Relaxed structures from a DFT study of a free-standing 0.61 nm diameter [100] nanowire of NbP (I41md); 6 atoms per repeat

They can include metastable forms, forms that only their symmetry keeps from distorting, and reference structures, such as a clean host or a free molecule. Many lattices were held, and may come from another functional.

A wire (3 Nb and 3 P atoms), relaxed in PBEsol:
6
Lattice="3.3501 0 0 0 14.9 0 0 -7.45 12.9038" pbc="T F F"
P 1.68 3.747 4.317
Nb 0.005 2.45 5.717
Nb 0.005 5.051 5.661
P 1.68 1.876 7.533
P 1.68 5.531 7.496
Nb 0.005 3.694 7.987

A wire (3 Nb and 3 P atoms), relaxed in r2SCAN:
6
Lattice="3.3501 0 0 0 14.9 0 0 -7.45 12.9038" pbc="T F F"
P 1.675 3.725 4.323
Nb 0 2.397 5.69
Nb 0 5.053 5.69
P 1.675 1.868 7.52
P 1.675 5.582 7.52
Nb 0 3.725 7.968
